Relaxed surfaces of ClAsZn2 (I-42d)

Miller indices refer to the conventional cell with roughly a = 5.6 Å, c = 11.6 Å. A slab's termination, or an adsorbate's site, needn't be the most stable one. Unless it was free, the lattice is the bulk crystal's, which may come from another functional.

A (101) slab (6 As, 6 Cl and 12 Zn atoms), relaxed in r2SCAN+rVV10 with the first 8 atoms held:
24
Lattice="5.5793 0 0 -2.7896 6.4976 0 0 0 28.2442" pbc="T T F"
Cl 2.79 4.102 12.009
Zn 1.193 2.178 12.639
Cl 2.79 0.255 13.269
Zn -1.395 4.742 14.081
As 0 2.905 14.528
Zn 4.387 0.981 15.158
As 2.79 5.555 15.788
Zn 1.395 3.718 16.235
Cl -2.583 6.371 7.009
Cl 2.767 2.745 8.249
Zn 1.783 4.879 8.167
Zn 1.388 0.705 8.948
As -0.061 5.317 9.499
Zn -1.16 3.304 10.068
As 0.025 1.405 10.752
Zn 1.347 6.118 11.225
Cl 2.819 1.722 16.999
Zn 1.143 0.13 17.517
Cl 0.289 4.18 18.489
As 0.101 0.431 19.598
Zn 4.444 2.45 19.76
Zn 2.138 4.729 20.081
Zn 1.733 1.552 20.798
As 3.125 3.214 21.564

A (110) slab (6 As, 6 Cl and 12 Zn atoms), relaxed in r2SCAN+rVV10 with the first 8 atoms held:
24
Lattice="7.0712 0 0 -2.669 6.5481 0 0 0 24.0889" pbc="T T F"
Zn -0.037 2.574 10.915
Cl 0 0 11.058
As 2.201 3.274 11.058
Zn 2.004 5.611 11.201
Zn 3.339 2.337 12.888
As 3.536 0 13.031
Cl -1.335 3.274 13.031
Zn -1.372 5.848 13.174
As -2.363 6.476 6.407
Cl 2.193 3.326 7.238
Zn 2.817 5.559 7.438
Zn -0.122 1.87 7.588
Zn -1.277 5.432 8.22
Cl 1.062 6.459 8.846
As -1.311 3.232 9.042
Zn 3.493 2.645 9.2
Zn 2.158 5.919 14.889
As -2.646 6.506 15.047
Cl 2.397 3.185 15.243
Zn 0.057 2.158 15.868
Zn -1.457 5.144 16.501
Zn 4.151 2.285 16.651
Cl 3.527 0.052 16.851
As -1.029 3.202 17.682

A (211) slab (10 As, 10 Cl and 20 Zn atoms), relaxed in r2SCAN+rVV10 with the first 15 atoms held:
40
Lattice="7.0712 0 0 0.4679 10.5848 0 0 0 25.9263" pbc="T T F"
Zn 6.167 3.006 10.759
As 0.468 9.114 11.241
Zn 5.301 9.711 11.635
Cl 6.205 5.341 11.851
Zn 3.807 6.157 12.333
Cl 4.87 1.568 12.461
Zn 2.472 2.491 12.678
As 4.004 8.379 13.071
Zn 1.765 9.082 13.2
As 2.669 4.606 13.682
Zn 0.431 5.202 14.075
Cl 1.335 0.833 14.292
Zn 6.008 1.649 14.774
Cl 0.468 7.644 14.902
Zn 5.141 8.567 15.119
Cl 1.487 3.865 7.006
As 6.375 6.962 7.557
Cl 0.582 10.477 7.692
Zn 6.495 4.602 7.77
Zn 5.302 0.812 8.48
As 4.921 3.092 8.721
Zn 4.461 6.728 8.761
Zn 2.583 3.385 8.965
Cl 4.147 9.934 9.384
Zn 7.189 7.38 9.727
Zn 1.103 0.107 9.875
Cl 2.734 6.107 9.989
As 1.353 2.31 10.64
As 6.281 3.874 15.616
Zn 3.978 4.369 15.609
As 4.926 0.066 16.179
Cl 4.068 6.938 16.777
Zn 2.879 0.521 17.255
Cl 2.77 3.126 17.332
Zn 0.756 4.395 17.352
Zn 7.189 10.531 17.629
Zn 5.939 6.489 17.854
Zn 1.587 8.021 18.438
As 1.963 10.286 18.967
As 0.668 5.966 19.146

A (102) slab (12 As, 12 Cl and 24 Zn atoms), relaxed in r2SCAN+rVV10 with the first 16 atoms held:
48
Lattice="5.5793 0 0 0 16.1945 0 0 0 24.3418" pbc="T T F"
Zn 4.184 14.514 11.013
As 0 0.204 11.16
Zn 4.387 2.229 11.16
As 0 4.253 11.16
Cl 0 8.302 11.16
Zn 3.982 10.326 11.16
Cl 0 12.35 11.16
Zn 4.184 6.138 11.307
Zn 1.395 4.494 13.035
Zn 1.193 0.306 13.182
Cl 2.79 2.331 13.182
As 2.79 6.379 13.182
Zn 1.597 8.404 13.182
As 2.79 10.428 13.182
Cl 2.79 14.477 13.182
Zn 1.395 12.313 13.328
As 0.442 8.33 6.283
Zn 5.421 6.153 6.749
As 0.531 3.918 6.751
Cl 0.13 12.438 7.04
Cl 0.138 0.073 7.142
Zn 4.476 9.465 7.56
Zn 4.631 14.347 7.697
Zn 4.328 2.977 7.814
Zn 1.622 8.25 8.349
Zn 1.846 12.181 8.642
Zn 1.013 4.46 9.045
As 2.864 10.122 9.09
As 2.796 14.271 9.107
Cl 2.789 2.127 9.182
Cl 2.802 6.231 9.166
Zn 1.323 16.106 9.235
Zn 4.113 10.72 15.106
Cl 0.012 4.401 15.176
Cl 0 8.505 15.16
As 0.006 12.556 15.235
As 0.074 0.51 15.252
Zn 3.802 6.172 15.297
Zn 4.636 14.646 15.7
Zn 4.412 2.383 15.993
Zn 1.538 7.655 16.528
Zn 1.842 12.48 16.645
Zn 1.687 1.168 16.782
Cl 2.928 10.559 17.199
Cl 2.92 14.389 17.302
Zn 2.631 4.48 17.593
As 3.32 6.715 17.59
As 3.232 2.303 18.058
